Relaxed surfaces of ZrNbC2 (I41/amd)

Miller indices refer to the conventional cell with roughly a = 4.6 Å, c = 9.2 Å. A slab's termination, or an adsorbate's site, needn't be the most stable one. Unless it was free, the lattice is the bulk crystal's, which may come from another functional.

A (001) slab (12 C, 6 Nb and 6 Zr atoms), relaxed in r2SCAN:
24
Lattice="4.5869 0 0 0 4.5869 0 0 0 26.5346" pbc="T T F"
C 0 2.293 7.513
Zr 0 0 7.576
C 2.293 0 7.553
Nb 2.293 2.293 7.693
C 0 0 9.812
Nb 2.293 0 9.842
C 2.293 2.293 9.759
Zr 0 2.293 9.873
Nb 0 0 12.125
C 2.293 0 12.102
Zr 2.293 2.293 12.122
C 0 2.293 12.151
C 0 0 14.383
Zr 2.293 0 14.413
Nb 0 2.293 14.41
C 2.293 2.293 14.432
Zr 0 0 16.661
C 0 2.293 16.722
Nb 2.293 2.293 16.692
C 2.293 0 16.776
Nb 2.293 0 18.841
C 0 0 19.021
Zr 0 2.293 18.958
C 2.293 2.293 18.982

A (100) slab (20 C, 10 Nb and 10 Zr atoms), relaxed in r2SCAN:
40
Lattice="4.5869 0 0 0 9.188 0 0 0 24.1737" pbc="T T F"
C 0 2.339 7.524
Zr 2.293 2.321 7.544
C 2.293 4.649 7.516
C 0 6.836 7.516
C 2.293 9.146 7.524
Zr 0 9.164 7.544
Nb 0 4.624 7.706
Nb 2.293 6.861 7.706
C 0 0.028 9.745
C 2.293 2.269 9.745
Nb 2.293 0.044 9.842
Nb 0 2.253 9.842
C 0 4.577 9.757
C 2.293 6.908 9.757
Zr 2.293 4.551 9.857
Zr 0 6.934 9.857
Zr 0 0.007 12.087
C 0 2.314 12.087
Zr 2.293 2.29 12.087
Nb 0 4.602 12.087
C 2.293 4.626 12.087
C 0 6.86 12.087
Nb 2.293 6.883 12.087
C 2.293 9.171 12.087
Nb 2.293 0.044 14.332
Nb 0 2.253 14.332
Zr 2.293 4.551 14.317
Zr 0 6.934 14.317
C 0 0.028 14.429
C 2.293 2.269 14.429
C 0 4.577 14.417
C 2.293 6.908 14.417
Nb 0 4.624 16.468
Nb 2.293 6.861 16.468
C 0 2.339 16.65
Zr 2.293 2.321 16.629
C 2.293 9.146 16.65
Zr 0 9.164 16.629
C 2.293 4.649 16.658
C 0 6.836 16.658
